Relaxed crystal structures

MnZrO3 (R-3), relaxed in r2SCAN:
{"group": "R-3", "cell": {"a": 5.434, "c": 14.35}, "sites": [["Mn", "6c", 0, 0, 0.3609], ["Zr", "6c", 0, 0, 0.1448], ["O", "18f", 0.3059, 0.0126, 0.247]]}

MnHfO3 (R3c), relaxed in r2SCAN:
{"group": "R3c", "cell": {"a": 5.37, "c": 14.364}, "sites": [["Mn", "6a", 0, 0, 0.364], ["Hf", "6a", 0, 0, 0.148], ["O", "18b", 0.2892, -0.0243, 0.2462]]}
